Relaxed structures: Ta(110) on TiN(110) (rock salt structure)

The metal film is strained to fit the substrate, and the learned potential PET-MAD placed it. DFT then relaxed the substrate's upper half and the film's two nearest planes, with the rest of the film rigid.

The substrate's slab alone (42 N and 42 Ti atoms), relaxed in r2SCAN+rVV10:
84
Lattice="2.9876 8.4503 0 -8.9629 4.2251 0 0 0 27.4915" pbc="T T F"
N -7.469 4.226 5.5
N -4.482 4.226 5.5
N -1.494 4.226 5.5
N 1.494 4.226 5.5
N -4.482 8.451 5.5
N -1.494 8.451 5.5
N 1.494 8.451 5.5
Ti -4.482 2.112 5.639
Ti -1.494 2.112 5.639
Ti -7.469 6.337 5.639
Ti -4.482 6.337 5.639
Ti -1.494 6.337 5.639
Ti 1.494 6.337 5.639
Ti -4.482 10.562 5.639
Ti -0.001 0 6.86
N -2.988 2.112 6.949
N 0 2.112 6.949
Ti -5.976 4.225 6.86
Ti -2.988 4.225 6.86
Ti -0.001 4.225 6.86
N -5.975 6.338 6.949
N -2.988 6.338 6.949
N 0 6.338 6.949
Ti -5.976 8.45 6.86
Ti -2.989 8.45 6.86
Ti -0.001 8.45 6.86
N -5.975 10.563 6.949
N -2.988 10.563 6.949
Ti -4.481 2.113 8.447
Ti -1.494 2.113 8.447
N -7.469 4.225 8.447
N -4.481 4.225 8.447
N -1.494 4.225 8.447
N 1.494 4.225 8.447
Ti -7.469 6.338 8.447
Ti -4.481 6.338 8.447
Ti -1.494 6.338 8.447
Ti 1.494 6.338 8.447
N -4.481 8.45 8.447
N -1.494 8.45 8.447
N 1.494 8.45 8.447
Ti -4.481 10.563 8.447
N -2.988 2.112 9.946
N 0 2.112 9.946
N -5.975 6.338 9.946
N -2.988 6.338 9.946
N 0 6.338 9.946
N -5.975 10.563 9.946
N -2.988 10.563 9.946
Ti 0 0 9.975
Ti -5.975 4.225 9.975
Ti -2.987 4.225 9.975
Ti 0 4.225 9.975
Ti -5.975 8.45 9.975
Ti -2.987 8.45 9.975
Ti 0 8.45 9.975
Ti -4.482 2.112 11.544
Ti -1.494 2.112 11.544
N -7.47 4.224 11.46
N -4.482 4.224 11.46
N -1.494 4.225 11.46
N 1.493 4.225 11.46
Ti -7.469 6.337 11.544
Ti -4.482 6.337 11.544
Ti -1.494 6.337 11.544
Ti 1.493 6.337 11.544
N -4.482 8.45 11.46
N -1.494 8.45 11.46
N 1.493 8.45 11.46
Ti -4.482 10.562 11.544
Ti -5.976 4.224 12.769
Ti -2.988 4.224 12.769
Ti 0 4.224 12.769
Ti -5.976 8.45 12.769
Ti -2.988 8.45 12.769
Ti 0 8.45 12.769
Ti 2.987 8.449 12.769
N -2.988 2.112 12.903
N 0 2.112 12.903
N -5.975 6.337 12.903
N -2.988 6.337 12.903
N 0 6.337 12.903
N -5.975 10.563 12.903
N -2.988 10.562 12.903

The strained film alone (44 Ta atoms), relaxed in r2SCAN+rVV10:
44
Lattice="2.9876 8.4503 0 -8.9629 4.2251 0 0 0 27.4915" pbc="T T F"
Ta -0.924 1.336 15.419
Ta -3.097 3.257 15.419
Ta -7.714 3.641 15.419
Ta -0.652 4.793 15.419
Ta -5.269 5.177 15.419
Ta 1.792 6.33 15.419
Ta -2.825 6.714 15.419
Ta -7.442 7.098 15.419
Ta -0.381 8.25 15.419
Ta -4.998 8.634 15.419
Ta -2.553 10.171 15.419
Ta -3.231 1.528 17.563
Ta -0.787 3.065 17.563
Ta -5.404 3.449 17.563
Ta -2.96 4.985 17.563
Ta -7.577 5.369 17.563
Ta -0.515 6.522 17.563
Ta -5.133 6.906 17.563
Ta 1.929 8.058 17.563
Ta -2.688 8.442 17.563
Ta -7.305 8.826 17.563
Ta -4.861 10.363 17.563
Ta -0.922 1.337 19.814
Ta -3.095 3.258 19.814
Ta -7.713 3.642 19.814
Ta -0.651 4.794 19.814
Ta -5.268 5.178 19.814
Ta 1.793 6.33 19.814
Ta -2.824 6.715 19.814
Ta -7.441 7.099 19.814
Ta -0.379 8.251 19.814
Ta -4.997 8.635 19.814
Ta -2.552 10.171 19.814
Ta -3.231 1.529 22.144
Ta -0.787 3.065 22.144
Ta -5.404 3.45 22.144
Ta -2.96 4.986 22.144
Ta -7.577 5.37 22.144
Ta -0.515 6.522 22.144
Ta -5.132 6.907 22.144
Ta 1.929 8.059 22.144
Ta -2.688 8.443 22.144
Ta -7.305 8.827 22.144
Ta -4.861 10.363 22.144
